Relaxed structures from a DFT study of the Si vacancy at the C core of the Frank partial of vacancy type in SiC (P63mc)

They can include metastable forms and reference structures, such as a clean host or a free molecule. Learned potentials proposed many of the starting structures, and made any amorphous part.

The defect in the dipole's cell (C360Si359, charge -1, net moment 1 μB), relaxed in r2SCAN:
719
Lattice="15.9459 -19.0004 0.0069 16.0182 19.0004 0.1043 0 0 12.3107" pbc="T T T"
Si 19.474 -8.427 0.049
C 14.2 -6.49 0.047
C 21.253 -8.983 0.052
C 19.483 -6.539 0.07
Si 15.984 -5.928 0.065
Si 21.238 -5.86 0.074
C 16.034 -4.057 0.1
C 21.254 -3.994 0.093
C 10.724 -3.73 0.059
Si 17.796 -3.435 0.107
Si 12.555 -3.342 0.096
C 17.873 -1.562 0.146
Si 21.358 -0.911 0.148
C 8.975 2.862 0.121
Si 10.716 3.742 0.147
Si 21.247 3.99 0.144
Si 16.027 4.056 0.147
C 10.688 5.607 0.112
Si 7.113 5.762 0.07
C 21.275 5.85 0.105
C 16.009 5.93 0.119
Si 12.453 6.373 0.114
Si 17.768 6.571 0.113
C 7.127 7.673 0.061
C 12.469 8.254 0.093
C 17.769 8.463 0.089
Si 10.661 8.687 0.084
Si 15.992 9.078 0.089
C 10.666 10.569 0.063
C 12.696 -1.516 0.178
Si 10.983 -0.878 0.221
Si 16.131 -0.934 0.155
C 16.119 0.931 0.186
Si 14.379 1.549 0.196
Si 19.536 1.552 0.217
C 14.29 3.409 0.154
C 19.491 3.422 0.152
C 10.993 0.91 0.268
C 21.273 0.918 0.3
Si 9.143 1.003 0.378
C 25.258 0.462 1.346
C 8.014 -3.355 1.4
Si 4.465 -2.319 1.439
C 4.244 -0.465 1.424
Si 0.785 0.326 1.438
C 16.782 -16.749 1.479
C 18.62 -14.189 1.528
C 13.234 -14.038 1.503
Si 15.035 -13.488 1.517
C 15.044 -11.569 1.545
C 9.732 -11.103 1.518
Si 13.289 -10.825 1.537
C 7.947 -8.396 1.5
Si 11.518 -8.155 1.538
C 6.17 -5.685 1.479
Si 7.978 -5.245 1.459
C 2.619 -2.928 1.454
Si 24.229 -1.102 1.539
C 30.886 -0.306 1.544
Si 27.186 0.531 1.481
C 6.355 2.571 1.536
Si 2.675 2.882 1.486
Si 20.412 -13.495 1.554
C 20.399 -11.563 1.576
Si 18.609 -10.987 1.564
C 18.598 -9.086 1.582
C 13.27 -8.934 1.554
C 23.927 -8.737 1.601
Si 16.831 -8.453 1.577
Si 22.12 -8.298 1.596
C 16.846 -6.563 1.601
C 22.12 -6.429 1.61
C 11.527 -6.276 1.554
Si 18.611 -5.932 1.612
Si 13.343 -5.836 1.588
Si 23.868 -5.707 1.6
C 18.648 -4.059 1.639
C 13.403 -3.987 1.632
C 23.845 -3.886 1.597
Si 15.184 -3.417 1.644
Si 20.398 -3.401 1.64
Si 9.825 -3.038 1.596
Si 25.499 -2.974 1.592
C 29.11 -2.933 1.568
C 27.365 2.52 1.565
Si 29.19 3.026 1.579
Si 7.996 3.355 1.632
Si 23.877 3.799 1.577
C 8.053 5.27 1.618
C 23.932 5.644 1.588
Si 25.755 6.001 1.602
Si 9.775 6.114 1.643
Si 20.414 6.507 1.642
C 9.803 7.998 1.626
Si 7.983 8.383 1.605
C 15.124 8.422 1.632
C 20.418 8.388 1.621
Si 23.995 8.718 1.608
Si 13.329 8.941 1.629
Si 18.656 9.077 1.624
C 13.321 10.842 1.607
C 18.644 10.974 1.606
Si 11.513 11.301 1.601
Si 22.204 11.41 1.602
Si 16.858 11.63 1.604
C 11.498 13.217 1.589
C 16.839 13.547 1.585
Si 13.22 14.089 1.582
Si 18.637 14.165 1.58
Si 14.973 16.756 1.558
C 15.276 -1.553 1.691
C 20.491 -1.54 1.681
Si 13.545 -0.918 1.713
Si 18.73 -0.935 1.689
C 13.547 0.925 1.738
C 18.692 0.93 1.745
Si 16.953 1.563 1.723
C 11.672 3.319 1.693
C 16.893 3.439 1.689
C 22.091 3.36 1.687
Si 13.401 3.988 1.687
Si 18.638 4.056 1.686
C 13.37 5.841 1.658
C 18.64 5.931 1.655
Si 15.122 6.535 1.654
C 9.931 -1.205 1.766
Si 11.797 1.502 1.779
Si 22.166 1.515 1.878
C 8.676 -0.139 2.007
C 7.387 -0.641 2.655
Si 24.478 1.275 2.832
Si 7.204 -2.547 2.902
C 14.04 -16.691 3.011
Si 15.877 -16.096 3.022
Si 12.384 -13.3 3.046
Si 8.851 -7.86 3.04
C 8.839 -5.967 3.019
Si 5.319 -4.955 3.012
C 5.358 -3.021 2.979
C 1.679 -0.323 2.984
C 28.056 -0.27 3.044
Si 3.528 0.312 2.954
C 3.584 2.251 3.017
Si 5.418 2.976 3.018
C 15.914 -14.169 3.053
Si 17.718 -13.55 3.069
C 17.719 -11.628 3.098
C 12.385 -11.387 3.071
Si 15.946 -10.968 3.089
Si 21.262 -10.872 3.127
Si 10.639 -10.574 3.06
C 15.938 -9.071 3.109
C 21.253 -8.982 3.131
C 10.604 -8.686 3.07
Si 14.181 -8.368 3.1
Si 19.474 -8.426 3.127
Si 24.801 -8.035 3.141
C 14.2 -6.49 3.124
C 19.483 -6.538 3.148
C 24.802 -6.164 3.139
Si 15.984 -5.928 3.143
Si 10.665 -5.583 3.092
Si 26.524 -5.266 3.135
C 10.716 -3.721 3.138
Si 22.993 -3.313 3.136
C 26.494 -3.335 3.129
Si 28.159 -2.332 3.102
C 23.156 -1.417 3.11
Si 29.959 0.356 3.08
C 24.697 3.093 3.094
Si 26.544 3.323 3.113
C 5.362 4.943 3.113
C 26.602 5.245 3.137
Si 7.112 5.768 3.142
Si 23.074 6.327 3.139
C 7.126 7.677 3.145
C 23.077 8.199 3.145
C 10.666 10.57 3.144
C 21.306 10.841 3.144
C 15.976 10.979 3.148
Si 14.176 11.552 3.142
Si 19.54 11.584 3.143
C 14.148 13.493 3.124
C 19.531 13.5 3.123
Si 15.93 14.187 3.12
C 15.9 16.114 3.101
Si 17.726 16.75 3.091
Si 21.238 -5.86 3.151
C 16.034 -4.057 3.177
C 21.255 -3.994 3.17
Si 17.796 -3.434 3.184
Si 12.549 -3.341 3.172
C 17.872 -1.561 3.223
C 12.678 -1.513 3.247
Si 16.13 -0.934 3.23
Si 21.359 -0.911 3.226
C 8.987 2.879 3.184
C 14.289 3.409 3.229
C 19.491 3.422 3.229
Si 10.721 3.748 3.219
Si 21.247 3.99 3.222
Si 16.027 4.056 3.223
C 10.691 5.611 3.188
C 21.275 5.85 3.183
C 16.009 5.93 3.197
Si 12.454 6.375 3.192
Si 17.768 6.571 3.19
C 12.47 8.256 3.172
C 17.769 8.463 3.168
Si 10.661 8.687 3.162
Si 21.322 8.953 3.156
Si 15.991 9.077 3.167
Si 10.957 -0.879 3.285
C 11.008 0.908 3.337
C 16.116 0.931 3.259
Si 14.375 1.55 3.267
Si 19.537 1.552 3.294
C 21.274 0.918 3.378
Si 9.181 1.031 3.43
Si 6.33 0.248 4.199
C 4.482 -0.353 4.434
C 25.258 0.462 4.425
Si 7.978 -5.243 4.543
C 8.009 -3.353 4.487
C 2.631 -2.901 4.527
Si 4.463 -2.301 4.497
Si 0.774 0.327 4.521
C 16.779 -16.748 4.559
C 18.614 -14.187 4.609
C 13.233 -14.038 4.582
Si 15.034 -13.488 4.595
Si 20.4 -13.482 4.639
C 15.043 -11.568 4.623
C 9.731 -11.103 4.596
Si 18.606 -10.983 4.646
Si 13.288 -10.825 4.615
C 13.269 -8.933 4.631
C 7.947 -8.395 4.579
Si 11.518 -8.153 4.615
C 11.526 -6.273 4.631
C 6.169 -5.686 4.558
C 29.109 -2.933 4.647
Si 24.229 -1.102 4.617
C 30.88 -0.305 4.627
Si 27.185 0.531 4.56
C 6.342 2.314 4.553
C 27.365 2.52 4.643
Si 2.669 2.886 4.554
Si 14.972 16.756 4.637
C 20.395 -11.557 4.665
C 18.597 -9.084 4.66
C 23.927 -8.738 4.68
Si 16.831 -8.452 4.654
Si 22.12 -8.298 4.675
C 16.847 -6.563 4.678
C 22.12 -6.429 4.688
Si 18.612 -5.932 4.689
Si 13.343 -5.835 4.664
Si 23.868 -5.707 4.678
C 18.649 -4.059 4.716
C 13.403 -3.985 4.707
C 23.845 -3.886 4.675
Si 15.184 -3.417 4.72
Si 20.398 -3.401 4.717
Si 9.819 -3.023 4.679
Si 25.499 -2.974 4.671
Si 29.189 3.026 4.658
Si 8.03 3.313 4.696
Si 23.877 3.799 4.654
C 8.03 5.23 4.693
C 23.932 5.644 4.666
C 13.371 5.84 4.735
C 18.639 5.931 4.733
Si 25.754 6 4.68
Si 9.774 6.1 4.718
Si 15.123 6.535 4.732
Si 20.414 6.507 4.719
C 9.798 7.987 4.703
Si 7.982 8.383 4.683
C 15.124 8.422 4.711
C 20.418 8.389 4.699
Si 23.995 8.718 4.686
Si 13.329 8.942 4.707
Si 18.656 9.077 4.703
C 13.321 10.842 4.686
C 18.643 10.974 4.685
Si 11.513 11.301 4.68
Si 22.204 11.41 4.681
Si 16.86 11.634 4.682
C 11.498 13.217 4.668
C 16.844 13.555 4.662
Si 13.22 14.089 4.66
Si 18.643 14.175 4.656
C 15.273 -1.552 4.764
C 20.491 -1.54 4.758
Si 13.541 -0.917 4.784
Si 18.731 -0.935 4.765
C 13.553 0.925 4.812
C 18.692 0.93 4.821
Si 16.953 1.563 4.798
C 11.674 3.319 4.768
C 16.893 3.439 4.766
C 22.091 3.36 4.765
Si 13.403 3.988 4.763
Si 18.638 4.056 4.764
C 9.944 -1.186 4.861
Si 11.807 1.502 4.853
Si 22.165 1.515 4.956
C 8.758 -0.07 5.095
C 7.278 -0.553 5.608
Si 24.477 1.275 5.91
C 5.351 -3.001 6.048
Si 7.187 -2.507 5.96
C 1.717 -0.321 6.044
Si 3.57 0.312 6.006
C 14.04 -16.691 6.09
Si 15.876 -16.096 6.101
C 15.912 -14.169 6.132
Si 17.714 -13.552 6.147
Si 12.383 -13.299 6.124
C 12.385 -11.386 6.149
Si 10.639 -10.574 6.138
C 10.604 -8.685 6.147
Si 8.851 -7.858 6.118
C 8.841 -5.964 6.097
Si 5.32 -4.946 6.087
C 28.056 -0.269 6.123
C 3.586 2.244 6.088
Si 5.406 2.92 6.101
C 17.716 -11.63 6.176
Si 15.944 -10.968 6.168
Si 21.264 -10.872 6.205
C 15.938 -9.071 6.186
C 21.255 -8.983 6.211
Si 14.182 -8.368 6.177
Si 19.475 -8.428 6.205
Si 24.801 -8.036 6.219
C 14.202 -6.49 6.2
C 19.483 -6.539 6.226
C 24.803 -6.164 6.217
Si 15.985 -5.928 6.219
Si 21.238 -5.86 6.229
Si 10.667 -5.579 6.168
Si 26.524 -5.265 6.213
C 21.254 -3.994 6.248
C 10.718 -3.716 6.213
Si 12.553 -3.34 6.249
Si 22.992 -3.313 6.213
C 26.494 -3.335 6.207
Si 28.16 -2.332 6.181
C 23.155 -1.416 6.188
Si 29.958 0.357 6.16
C 24.697 3.093 6.172
Si 26.544 3.323 6.191
C 5.38 4.888 6.163
C 26.601 5.245 6.215
Si 7.116 5.752 6.22
Si 23.074 6.327 6.216
C 7.126 7.664 6.22
C 23.076 8.199 6.223
C 12.469 8.254 6.25
C 17.769 8.463 6.246
Si 10.659 8.683 6.24
Si 21.322 8.954 6.234
Si 15.992 9.079 6.245
C 10.666 10.566 6.221
C 21.306 10.843 6.223
C 15.977 10.982 6.225
Si 14.177 11.554 6.22
Si 19.541 11.588 6.22
C 14.151 13.495 6.202
C 19.533 13.507 6.2
Si 15.933 14.19 6.198
C 15.906 16.119 6.178
Si 17.734 16.754 6.168
C 16.035 -4.058 6.252
Si 17.797 -3.435 6.26
C 17.874 -1.562 6.298
C 12.693 -1.514 6.327
Si 16.133 -0.934 6.304
Si 21.358 -0.911 6.303
C 16.12 0.931 6.335
Si 14.382 1.55 6.343
C 8.986 2.868 6.267
C 14.291 3.409 6.307
C 19.49 3.422 6.307
Si 10.729 3.745 6.297
Si 21.246 3.989 6.3
Si 16.028 4.056 6.301
C 10.689 5.606 6.266
C 21.274 5.849 6.26
C 16.009 5.93 6.275
Si 12.455 6.374 6.269
Si 17.769 6.571 6.268
Si 10.98 -0.874 6.369
C 11.041 0.915 6.425
Si 19.535 1.552 6.372
C 21.272 0.918 6.455
Si 9.221 1.026 6.523
Si 6.345 0.243 7.354
C 4.492 -0.353 7.517
C 25.257 0.462 7.503
C 16.785 -16.75 7.635
C 6.171 -5.676 7.633
Si 7.978 -5.227 7.613
C 8.008 -3.322 7.552
C 2.635 -2.899 7.606
Si 4.468 -2.301 7.581
Si 0.798 0.327 7.594
Si 27.185 0.531 7.638
C 6.346 2.298 7.638
Si 2.671 2.881 7.637
C 18.619 -14.194 7.683
C 13.233 -14.038 7.66
Si 15.033 -13.488 7.674
Si 20.41 -13.511 7.709
C 15.042 -11.569 7.7
C 20.402 -11.578 7.733
C 9.731 -11.103 7.673
Si 18.609 -10.992 7.721
Si 13.288 -10.825 7.692
C 18.6 -9.09 7.737
C 13.27 -8.933 7.708
Si 16.832 -8.454 7.732
C 7.946 -8.396 7.655
Si 11.519 -8.154 7.691
C 11.529 -6.275 7.704
Si 13.346 -5.836 7.74
Si 25.499 -2.973 7.748
C 29.113 -2.931 7.724
Si 24.228 -1.101 7.694
C 30.895 -0.304 7.701
C 27.365 2.521 7.721
Si 29.189 3.026 7.736
Si 23.876 3.799 7.732
C 23.932 5.644 7.744
C 11.499 13.217 7.745
C 16.846 13.557 7.74
Si 13.221 14.09 7.738
Si 18.646 14.178 7.735
Si 14.978 16.757 7.715
C 23.928 -8.741 7.757
Si 22.122 -8.297 7.752
C 16.847 -6.564 7.756
C 22.121 -6.429 7.765
Si 18.612 -5.932 7.767
Si 23.869 -5.706 7.756
C 18.648 -4.059 7.794
C 13.408 -3.988 7.781
C 23.845 -3.886 7.753
Si 15.188 -3.418 7.796
Si 20.397 -3.401 7.795
Si 9.825 -3.02 7.754
C 15.286 -1.554 7.84
C 20.49 -1.54 7.836
Si 18.73 -0.935 7.843
Si 8.035 3.309 7.782
C 11.678 3.321 7.848
C 16.892 3.438 7.844
C 22.09 3.359 7.843
Si 13.407 3.989 7.842
Si 18.638 4.055 7.842
C 8.029 5.223 7.773
C 13.371 5.841 7.813
C 18.639 5.931 7.811
Si 25.754 6.001 7.757
Si 9.775 6.097 7.797
Si 15.124 6.536 7.81
Si 20.414 6.508 7.797
C 9.798 7.984 7.781
Si 7.982 8.378 7.761
C 15.124 8.423 7.788
C 20.418 8.389 7.777
Si 23.994 8.718 7.763
Si 13.329 8.942 7.784
Si 18.656 9.078 7.78
C 13.322 10.843 7.763
C 18.644 10.977 7.763
Si 11.513 11.3 7.757
Si 22.206 11.414 7.758
Si 16.861 11.636 7.76
C 9.963 -1.188 7.939
Si 13.559 -0.917 7.859
C 13.571 0.925 7.893
C 18.691 0.929 7.9
Si 11.832 1.507 7.935
Si 16.951 1.562 7.877
Si 22.165 1.515 8.034
C 8.77 -0.089 8.173
C 7.307 -0.567 8.696
Si 24.477 1.275 8.988
C 5.359 -2.997 9.131
Si 7.198 -2.505 9.054
C 1.729 -0.321 9.126
Si 3.582 0.313 9.099
C 14.043 -16.691 9.166
Si 15.88 -16.096 9.18
C 15.914 -14.17 9.208
Si 17.716 -13.554 9.226
Si 12.383 -13.299 9.202
C 12.385 -11.386 9.227
Si 15.945 -10.969 9.244
Si 10.639 -10.574 9.215
C 10.605 -8.686 9.223
Si 8.852 -7.86 9.191
C 8.845 -5.968 9.165
Si 10.671 -5.585 9.241
Si 5.324 -4.942 9.167
C 28.059 -0.269 9.198
Si 29.963 0.357 9.235
C 3.593 2.243 9.171
Si 5.41 2.916 9.199
C 24.697 3.093 9.25
C 5.383 4.882 9.241
C 17.717 -11.632 9.252
Si 21.264 -10.875 9.277
C 15.938 -9.072 9.264
C 21.256 -8.985 9.284
Si 14.182 -8.368 9.255
Si 19.476 -8.428 9.282
Si 24.801 -8.036 9.296
C 14.201 -6.49 9.279
C 19.483 -6.54 9.303
C 24.803 -6.164 9.293
Si 15.985 -5.928 9.298
Si 21.238 -5.86 9.307
Si 26.524 -5.265 9.29
C 16.035 -4.058 9.332
C 21.254 -3.994 9.326
C 10.729 -3.725 9.282
Si 17.796 -3.435 9.339
Si 12.562 -3.343 9.323
Si 22.992 -3.313 9.291
C 26.495 -3.335 9.284
Si 28.161 -2.331 9.258
C 23.155 -1.417 9.265
C 8.988 2.864 9.35
Si 26.544 3.324 9.269
C 26.601 5.245 9.293
C 10.688 5.606 9.345
Si 7.117 5.75 9.301
C 21.274 5.849 9.338
Si 23.074 6.327 9.294
Si 12.455 6.374 9.348
Si 17.769 6.571 9.346
C 7.127 7.662 9.297
C 23.076 8.2 9.3
C 12.469 8.254 9.327
C 17.769 8.463 9.323
Si 10.659 8.682 9.318
Si 21.322 8.955 9.311
Si 15.992 9.079 9.323
C 10.666 10.566 9.297
C 21.307 10.844 9.299
C 15.977 10.983 9.302
Si 14.178 11.554 9.298
Si 19.543 11.59 9.298
C 14.152 13.496 9.279
C 19.536 13.51 9.278
Si 15.935 14.191 9.276
C 15.91 16.12 9.257
Si 17.739 16.755 9.25
C 17.874 -1.562 9.378
C 12.717 -1.519 9.398
Si 11.015 -0.878 9.437
Si 16.132 -0.935 9.386
Si 21.357 -0.911 9.381
C 16.12 0.93 9.418
Si 14.381 1.548 9.429
Si 19.535 1.552 9.45
C 14.29 3.409 9.387
C 19.49 3.422 9.385
Si 10.731 3.745 9.379
Si 21.246 3.989 9.377
Si 16.027 4.056 9.38
C 16.009 5.929 9.353
C 11.06 0.913 9.494
C 21.272 0.918 9.533
Si 9.249 1.025 9.59
Si 6.341 0.282 10.523
C 8.032 -3.365 10.622
C 4.511 -0.349 10.621
C 25.258 0.462 10.579
C 16.789 -16.749 10.713
C 13.234 -14.038 10.736
C 7.948 -8.395 10.732
C 6.175 -5.68 10.711
Si 7.988 -5.247 10.686
C 2.641 -2.896 10.687
Si 4.479 -2.298 10.669
Si 0.794 0.327 10.671
Si 27.187 0.531 10.714
C 6.352 2.305 10.74
Si 2.681 2.881 10.726
C 18.62 -14.193 10.76
Si 15.035 -13.488 10.751
Si 20.407 -13.496 10.786
C 15.043 -11.569 10.778
C 20.397 -11.565 10.802
C 9.732 -11.103 10.751
Si 18.608 -10.987 10.795
Si 13.289 -10.825 10.77
C 18.598 -9.086 10.814
C 13.27 -8.934 10.786
C 23.927 -8.739 10.833
Si 16.831 -8.453 10.81
Si 22.121 -8.298 10.829
Si 11.519 -8.155 10.769
C 16.846 -6.563 10.834
C 22.12 -6.429 10.842
C 11.528 -6.275 10.784
Si 18.612 -5.932 10.845
Si 13.344 -5.836 10.82
Si 23.868 -5.707 10.833
C 23.845 -3.886 10.83
Si 9.845 -3.043 10.824
Si 25.499 -2.974 10.825
C 29.112 -2.932 10.801
Si 24.229 -1.102 10.772
C 30.892 -0.304 10.776
C 27.366 2.521 10.798
Si 29.19 3.026 10.813
Si 23.876 3.799 10.81
C 23.932 5.644 10.821
Si 25.754 6.001 10.835
Si 7.982 8.381 10.838
Si 23.995 8.719 10.84
C 13.322 10.842 10.84
C 18.645 10.976 10.84
Si 11.513 11.301 10.834
Si 22.206 11.413 10.835
Si 16.862 11.636 10.838
C 11.499 13.217 10.822
C 16.848 13.558 10.819
Si 13.221 14.09 10.815
Si 18.648 14.18 10.814
Si 14.977 16.757 10.793
C 18.648 -4.059 10.872
C 13.405 -3.987 10.863
Si 15.186 -3.418 10.876
Si 20.397 -3.401 10.873
C 15.281 -1.553 10.924
C 20.49 -1.54 10.914
Si 13.551 -0.919 10.947
Si 18.73 -0.935 10.922
Si 8.034 3.31 10.872
C 11.673 3.319 10.931
C 16.893 3.439 10.922
C 22.091 3.359 10.92
Si 13.403 3.987 10.922
Si 18.638 4.056 10.919
C 8.03 5.225 10.852
C 13.37 5.84 10.891
C 18.64 5.931 10.888
Si 9.774 6.098 10.878
Si 15.123 6.535 10.887
Si 20.414 6.508 10.875
C 9.798 7.986 10.859
C 15.124 8.422 10.865
C 20.418 8.389 10.853
Si 13.329 8.941 10.862
Si 18.656 9.078 10.857
C 10.028 -1.217 10.994
C 13.558 0.924 10.98
C 18.692 0.929 10.979
Si 11.812 1.502 11.026
Si 16.953 1.562 10.957
Si 22.165 1.515 11.111
C 8.825 -0.186 11.181
C 7.487 -0.737 11.521
Si 7.222 -2.535 12.116
Si 24.478 1.275 12.065
C 14.041 -16.691 12.242
C 8.843 -5.97 12.249
Si 5.326 -4.943 12.243
C 5.37 -2.998 12.208
C 1.71 -0.322 12.199
Si 3.586 0.316 12.194
Si 15.879 -16.097 12.256
C 15.915 -14.17 12.286
Si 17.719 -13.552 12.303
Si 12.384 -13.3 12.279
C 17.719 -11.629 12.329
C 12.385 -11.387 12.304
Si 15.946 -10.968 12.322
Si 10.64 -10.574 12.293
C 15.938 -9.071 12.341
C 10.605 -8.686 12.302
Si 14.182 -8.368 12.333
Si 8.852 -7.861 12.272
Si 10.669 -5.588 12.324
Si 28.16 -2.332 12.335
C 23.155 -1.417 12.343
C 28.058 -0.269 12.276
Si 29.962 0.357 12.311
C 3.603 2.245 12.259
Si 5.437 2.931 12.332
C 24.697 3.093 12.327
Si 26.544 3.324 12.346
C 5.371 4.923 12.302
C 15.905 16.117 12.334
Si 17.736 16.753 12.33
Si 21.263 -10.873 12.354
Si 24.801 -8.036 12.374
C 24.803 -6.164 12.371
Si 26.524 -5.265 12.367
Si 22.992 -3.313 12.368
C 26.494 -3.335 12.361
C 26.602 5.245 12.37
Si 23.074 6.327 12.372
C 23.077 8.2 12.378
Si 21.322 8.954 12.388
C 21.307 10.842 12.376
C 15.976 10.98 12.379
Si 14.177 11.553 12.375
Si 19.543 11.588 12.375
C 14.15 13.495 12.356
C 19.537 13.507 12.356
Si 15.932 14.189 12.354
